Relaxed crystal structures

ZrV2O7 (Pa-3), relaxed in r2SCAN+U:
{"group": "Pa-3", "cell": {"a": 8.916}, "sites": [["Zr", "4a", 0, 0, 0], ["V", "8c", 0.3858, 0.3858, 0.3858], ["O", "4b", 0.5, 0.5, 0.5], ["O", "24d", 0.0636, 0.705, 0.4082]]}

Mg2VO3 (Immm), relaxed in r2SCAN+U:
{"group": "Immm", "cell": {"a": 2.973, "b": 4.262, "c": 9.061}, "sites": [["V", "2a", 0, 0, 0], ["Mg", "4i", 0, 0, 0.3336], ["O", "2d", 0.5, 0, 0.5], ["O", "4j", 0.5, 0, 0.1734]]}
